Relaxed structures: R-3m Bi2Te3(0001) on Cm ScAl3N4(010) [wurtzite (11-20)]

7 cells of Bi2Te3(0001) on 2 of ScAl3N4(010), with [5-4-10] along [001]; the film is strained by +0.4% and −3.8% in the plane and +2.0% along its normal. The learned potential PET-MAD placed the film on the substrate, for up to three pairs of terminations. DFT then relaxed up to 6 Å on each side of the interface, with the rest of the substrate held and the rest of the film rigid, and the same atoms of each slab alone.

The interface (72 Al, 42 Bi, 96 N, 24 Sc and 63 Te atoms), relaxed in r2SCAN+rVV10:
297
Lattice="-11.1839 0 0 -5.5923 -10.1111 0 0 0 64" pbc="T T F"
Sc -8.468 -5.122 7.21
Sc -2.876 -5.122 7.21
N -6.631 -0.705 7.291
N -1.039 -0.705 7.291
N -12.135 -5.64 7.493
N -6.543 -5.64 7.493
N -13.919 -8.177 7.576
N -8.327 -8.177 7.576
N -8.405 -3.184 7.571
N -2.813 -3.184 7.571
Al -13.763 -9.981 7.66
Al -8.171 -9.981 7.66
Al -12.369 -2.451 7.694
Al -6.777 -2.451 7.694
Al -12.293 -7.402 7.787
Al -6.701 -7.402 7.787
N -9.457 -5.697 8.904
N -3.865 -5.697 8.904
Sc -11.158 -0.051 8.886
Sc -5.566 -0.051 8.886
Al -14.947 -7.564 9.031
Al -9.355 -7.564 9.031
Al -11.202 -5.015 8.983
Al -5.61 -5.015 8.983
N -11.183 -3.051 9.038
N -5.591 -3.051 9.038
Al -9.316 -2.51 9.026
Al -3.724 -2.51 9.026
N -9.179 -0.597 9.024
N -3.587 -0.597 9.024
N -11.178 -8.078 9.081
N -5.586 -8.078 9.081
Al -13.936 -10.076 10.63
Al -8.344 -10.076 10.63
N -13.956 -8.103 10.635
N -8.364 -8.103 10.635
N -12.001 -5.588 10.627
N -6.409 -5.588 10.627
Sc -8.412 -5.071 10.562
Sc -2.82 -5.071 10.562
N -8.4 -2.994 10.65
N -2.808 -2.994 10.65
N -6.603 -0.631 10.562
N -1.012 -0.631 10.562
Al -12.09 -7.496 10.672
Al -6.498 -7.496 10.672
Al -12.14 -2.508 10.656
Al -6.548 -2.508 10.656
N -11.182 -8.033 12.216
N -5.59 -8.033 12.216
Al -14.914 -7.567 12.216
Al -9.322 -7.567 12.216
N -9.426 -5.697 12.216
N -3.834 -5.697 12.216
Al -11.147 -5.003 12.216
Al -5.555 -5.003 12.216
N -11.145 -3.044 12.216
N -5.553 -3.044 12.216
Al -9.278 -2.43 12.216
Al -3.686 -2.43 12.216
N -9.187 -0.528 12.216
N -3.595 -0.528 12.216
Sc -11.183 -0.002 12.216
Sc -5.591 -0.002 12.216
Al -13.943 -10.059 13.817
Al -8.351 -10.059 13.817
N -13.941 -8.099 13.817
N -8.349 -8.099 13.817
Al -12.074 -7.486 13.817
Al -6.482 -7.486 13.817
N -11.983 -5.584 13.817
N -6.391 -5.584 13.817
Sc -13.979 -5.057 13.817
Sc -8.387 -5.057 13.817
N -8.386 -2.977 13.817
N -2.794 -2.977 13.817
Al -12.117 -2.511 13.817
Al -6.525 -2.511 13.817
N -6.63 -0.641 13.817
N -1.038 -0.641 13.817
N -11.182 -8.033 15.418
N -5.59 -8.033 15.418
Al -14.914 -7.567 15.418
Al -9.322 -7.567 15.418
N -9.426 -5.697 15.418
N -3.834 -5.697 15.418
Al -11.147 -5.003 15.418
Al -5.555 -5.003 15.418
N -11.145 -3.044 15.418
N -5.553 -3.044 15.418
Al -9.278 -2.43 15.418
Al -3.686 -2.43 15.418
N -9.187 -0.528 15.418
N -3.595 -0.528 15.418
Sc -11.183 -0.002 15.418
Sc -5.591 -0.002 15.418
Al -13.943 -10.059 17.018
Al -8.351 -10.059 17.018
N -13.941 -8.099 17.018
N -8.349 -8.099 17.018
Al -12.074 -7.486 17.018
Al -6.482 -7.486 17.018
N -11.983 -5.584 17.018
N -6.391 -5.584 17.018
Sc -13.979 -5.057 17.018
Sc -8.387 -5.057 17.018
N -8.386 -2.977 17.018
N -2.794 -2.977 17.018
Al -12.117 -2.511 17.018
Al -6.525 -2.511 17.018
N -6.63 -0.641 17.018
N -1.038 -0.641 17.018
N -11.182 -8.033 18.619
N -5.59 -8.033 18.619
Al -14.914 -7.567 18.619
Al -9.322 -7.567 18.619
N -9.426 -5.697 18.619
N -3.834 -5.697 18.619
Al -11.147 -5.003 18.619
Al -5.555 -5.003 18.619
N -11.145 -3.044 18.619
N -5.553 -3.044 18.619
Al -9.278 -2.43 18.619
Al -3.686 -2.43 18.619
N -9.187 -0.528 18.619
N -3.595 -0.528 18.619
Sc -11.183 -0.002 18.619
Sc -5.591 -0.002 18.619
Al -13.942 -10.054 20.216
Al -8.345 -10.064 20.222
N -13.95 -8.088 20.213
N -8.359 -8.095 20.21
Al -12.081 -7.499 20.205
Al -6.49 -7.501 20.201
N -11.986 -5.592 20.221
N -6.398 -5.593 20.214
N -8.378 -3.004 20.186
N -2.786 -3.003 20.193
Al -12.12 -2.501 20.209
Al -6.528 -2.5 20.202
N -6.615 -0.625 20.247
Sc -13.983 -5.08 20.251
Sc -8.394 -5.082 20.25
N -1.015 -0.624 20.259
Al -9.29 -2.446 21.738
N -11.202 -8.066 21.776
N -5.609 -8.064 21.768
Al -14.95 -7.566 21.782
Al -9.357 -7.577 21.781
Al -11.153 -5.016 21.819
Al -5.562 -5.008 21.805
N -11.159 -3.048 21.793
N -5.567 -3.043 21.783
Al -3.694 -2.461 21.764
N -3.596 -0.56 21.796
N -9.201 -0.543 21.783
N -9.417 -5.698 21.895
N -3.826 -5.687 21.895
Sc -11.2 -0.032 21.935
Sc -5.597 -0.031 21.903
N -8.384 -3.037 23.329
Al -14.004 -10.062 23.425
Al -8.399 -10.1 23.439
N -13.984 -8.104 23.394
N -8.385 -8.142 23.37
Al -12.113 -7.571 23.395
Al -6.539 -7.562 23.367
N -11.989 -5.668 23.423
N -6.418 -5.655 23.394
N -2.797 -3.061 23.366
Al -12.157 -2.543 23.416
Al -6.566 -2.506 23.387
N -6.687 -0.646 23.515
Sc -13.972 -5.131 23.576
Sc -8.381 -5.106 23.557
N -1.084 -0.685 23.565
Al -9.51 -2.344 24.606
Al -3.898 -2.383 24.699
N -11.19 -8.231 24.845
N -5.634 -8.243 24.806
Al -9.524 -7.579 24.756
Al -15.173 -7.54 24.753
Al -10.991 -5.003 24.837
Al -5.45 -4.942 24.805
N -11.094 -3.197 24.833
N -5.549 -3.136 24.826
N -9.397 -0.575 24.863
N -3.78 -0.599 24.898
N -9.403 -5.819 25.185
N -3.892 -5.772 25.177
Sc -5.699 -0.064 25.207
Sc -0.121 -0.05 25.262
Te -8.204 -9.082 27.528
Te -7.4 -4.794 27.529
Te -3.339 -3.354 27.639
Te -11.436 -6.217 27.652
Te -15.291 -7.751 27.776
Te -10.611 -1.822 27.831
Te -6.704 -0.527 27.936
Bi -6.673 -7.173 29.294
Bi -13.775 -5.747 29.445
Bi -9.85 -4.353 29.436
Bi -5.808 -3.016 29.39
Bi -1.912 -1.397 29.436
Bi -10.607 -8.656 29.476
Bi -14.74 -10.048 29.66
Te -12.994 -8.054 31.528
Te -9.035 -6.632 31.469
Te -12.233 -3.707 31.469
Te -4.293 -0.837 31.522
Te -5.922 -9.494 31.553
Te -5.058 -5.222 31.578
Te -8.22 -2.362 31.56
Bi -8.308 -9.013 33.605
Bi -4.313 -7.569 33.605
Bi -11.503 -6.124 33.605
Bi -7.509 -4.68 33.605
Bi -3.514 -3.235 33.605
Bi -10.704 -1.791 33.605
Bi -6.71 -0.346 33.605
Te -14.724 -9.967 35.362
Te -10.729 -8.522 35.362
Te -6.735 -7.078 35.362
Te -13.925 -5.633 35.362
Te -9.931 -4.189 35.362
Te -5.936 -2.745 35.362
Te -1.942 -1.3 35.362
Te -5.852 -9.522 38.434
Te -13.041 -8.078 38.434
Te -9.047 -6.633 38.434
Te -5.053 -5.189 38.434
Te -12.242 -3.744 38.434
Te -8.248 -2.3 38.434
Te -4.254 -0.856 38.434
Bi -8.272 -9.027 40.188
Bi -4.278 -7.583 40.188
Bi -11.468 -6.138 40.188
Bi -7.473 -4.694 40.188
Bi -3.479 -3.25 40.188
Bi -10.669 -1.805 40.188
Bi -6.674 -0.361 40.188
Te -14.683 -9.985 42.266
Te -10.688 -8.54 42.266
Te -6.694 -7.096 42.266
Te -13.884 -5.652 42.266
Te -9.889 -4.207 42.266
Te -5.895 -2.763 42.266
Te -1.901 -1.318 42.266
Bi -5.911 -9.494 44.344
Bi -13.101 -8.05 44.344
Bi -9.106 -6.606 44.344
Bi -5.112 -5.161 44.344
Bi -12.302 -3.717 44.344
Bi -8.307 -2.272 44.344
Bi -4.313 -0.828 44.344
Te -8.333 -9.004 46.101
Te -4.339 -7.559 46.101
Te -11.528 -6.115 46.101
Te -7.534 -4.67 46.101
Te -3.54 -3.226 46.101
Te -10.729 -1.782 46.101
Te -6.735 -0.337 46.101
Te -14.639 -10.004 49.173
Te -10.645 -8.559 49.173
Te -6.651 -7.115 49.173
Te -13.84 -5.67 49.173
Te -9.846 -4.226 49.173
Te -5.852 -2.781 49.173
Te -1.857 -1.337 49.173
Bi -5.876 -9.509 50.927
Bi -13.065 -8.065 50.927
Bi -9.071 -6.62 50.927
Bi -5.077 -5.176 50.927
Bi -12.267 -3.731 50.927
Bi -8.272 -2.287 50.927
Bi -4.278 -0.842 50.927
Te -8.312 -9 52.995
Te -4.318 -7.555 52.995
Te -11.508 -6.111 52.995
Te -7.513 -4.667 52.995
Te -3.519 -3.222 52.995
Te -10.709 -1.778 52.995
Te -6.714 -0.333 52.995
Bi -14.741 -9.934 55.091
Bi -10.747 -8.49 55.091
Bi -6.753 -7.045 55.091
Bi -13.942 -5.601 55.091
Bi -9.948 -4.157 55.091
Bi -5.954 -2.712 55.091
Bi -1.959 -1.268 55.091
Te -5.99 -9.434 56.837
Te -13.18 -7.989 56.837
Te -9.186 -6.545 56.837
Te -5.191 -5.1 56.837
Te -12.381 -3.656 56.837
Te -8.387 -2.211 56.837
Te -4.392 -0.767 56.837

The strained slab of R-3m Bi2Te3(0001) alone (42 Bi and 63 Te atoms), relaxed in r2SCAN+rVV10:
105
Lattice="-11.1839 0 0 -5.5923 -10.1111 0 0 0 43.2" pbc="T T F"
Te -8.17 -9.102 7.035
Te -15.362 -7.659 7.034
Te -11.364 -6.213 7.032
Te -7.372 -4.769 7.033
Te -3.376 -3.328 7.033
Te -10.568 -1.879 7.03
Te -6.57 -0.438 7.035
Bi -14.594 -10.05 8.777
Bi -10.599 -8.601 8.777
Bi -6.608 -7.158 8.777
Bi -13.793 -5.715 8.776
Bi -9.8 -4.27 8.777
Bi -5.807 -2.829 8.776
Bi -1.812 -1.383 8.776
Te -5.847 -9.543 10.868
Te -13.036 -8.098 10.869
Te -9.044 -6.653 10.871
Te -5.045 -5.21 10.868
Te -12.238 -3.765 10.871
Te -8.244 -2.32 10.87
Te -4.249 -0.876 10.868
Bi -8.29 -9.032 12.938
Bi -4.295 -7.587 12.938
Bi -11.485 -6.143 12.938
Bi -7.491 -4.698 12.938
Bi -3.497 -3.254 12.938
Bi -10.686 -1.81 12.938
Bi -6.692 -0.365 12.938
Te -14.706 -9.986 14.695
Te -10.712 -8.541 14.695
Te -6.717 -7.097 14.695
Te -13.907 -5.652 14.695
Te -9.913 -4.208 14.695
Te -5.918 -2.763 14.695
Te -1.924 -1.319 14.695
Te -5.834 -9.541 17.767
Te -13.024 -8.097 17.767
Te -9.029 -6.652 17.767
Te -5.035 -5.208 17.767
Te -12.225 -3.763 17.767
Te -8.23 -2.319 17.767
Te -4.236 -0.874 17.767
Bi -8.255 -9.046 19.521
Bi -4.26 -7.602 19.521
Bi -11.45 -6.157 19.521
Bi -7.455 -4.713 19.521
Bi -3.461 -3.268 19.521
Bi -10.651 -1.824 19.521
Bi -6.657 -0.38 19.521
Te -14.665 -10.004 21.599
Te -10.67 -8.559 21.599
Te -6.676 -7.115 21.599
Te -13.866 -5.67 21.599
Te -9.871 -4.226 21.599
Te -5.877 -2.781 21.599
Te -1.883 -1.337 21.599
Bi -5.893 -9.513 23.677
Bi -13.083 -8.069 23.677
Bi -9.088 -6.624 23.677
Bi -5.094 -5.18 23.677
Bi -12.284 -3.735 23.677
Bi -8.29 -2.291 23.677
Bi -4.295 -0.847 23.677
Te -8.315 -9.023 25.434
Te -4.321 -7.578 25.434
Te -11.51 -6.134 25.434
Te -7.516 -4.689 25.434
Te -3.522 -3.245 25.434
Te -10.711 -1.8 25.434
Te -6.717 -0.356 25.434
Te -14.621 -10.023 28.506
Te -10.627 -8.578 28.506
Te -6.633 -7.134 28.506
Te -13.822 -5.689 28.506
Te -9.828 -4.245 28.506
Te -5.834 -2.8 28.506
Te -1.839 -1.356 28.506
Bi -5.858 -9.528 30.26
Bi -13.048 -8.083 30.26
Bi -9.053 -6.639 30.26
Bi -5.059 -5.194 30.26
Bi -12.249 -3.75 30.26
Bi -8.254 -2.305 30.26
Bi -4.26 -0.861 30.26
Te -8.294 -9.019 32.328
Te -4.3 -7.574 32.328
Te -11.49 -6.13 32.328
Te -7.495 -4.685 32.328
Te -3.501 -3.241 32.328
Te -10.691 -1.796 32.328
Te -6.696 -0.352 32.328
Bi -14.723 -9.953 34.424
Bi -10.729 -8.509 34.424
Bi -6.735 -7.064 34.424
Bi -13.925 -5.62 34.424
Bi -9.93 -4.175 34.424
Bi -5.936 -2.731 34.424
Bi -1.942 -1.286 34.424
Te -5.972 -9.452 36.17
Te -13.162 -8.008 36.17
Te -9.168 -6.564 36.17
Te -5.173 -5.119 36.17
Te -12.363 -3.675 36.17
Te -8.369 -2.23 36.17
Te -4.374 -0.786 36.17
